Relaxed crystal structures

Ba2AgO2Cl2 (I4/mmm), relaxed in r2SCAN:
{"group": "I4/mmm", "cell": {"a": 4.291, "c": 16.309}, "sites": [["Ag", "2a", 0, 0, 0], ["Ba", "4e", 0, 0, 0.3888], ["O", "4c", 0, 0.5, 0], ["Cl", "4e", 0, 0, 0.1855]]}

BaAg6O8Cl (Fm-3m), relaxed in r2SCAN:
{"group": "Fm-3m", "cell": {"a": 10.054}, "sites": [["Ba", "4a", 0, 0, 0], ["Ag", "24d", 0, 0.25, 0.25], ["Cl", "4b", 0.5, 0.5, 0.5], ["O", "32f", 0.1496, 0.1496, 0.1496]]}

Ag3Cl4 (Pm-3m), relaxed in r2SCAN:
{"group": "Pm-3m", "cell": {"a": 5.364}, "sites": [["Ag", "3c", 0, 0.5, 0.5], ["Cl", "1b", 0.5, 0.5, 0.5], ["Cl", "3d", 0.5, 0, 0]]}

BaAg7O8 (Pm-3), relaxed in r2SCAN:
{"group": "Pm-3", "cell": {"a": 6.05}, "sites": [["Ba", "1a", 0, 0, 0], ["Ag", "1b", 0.5, 0.5, 0.5], ["Ag", "6f", 0.2602, 0, 0.5], ["O", "8i", 0.255, 0.255, 0.255]]}
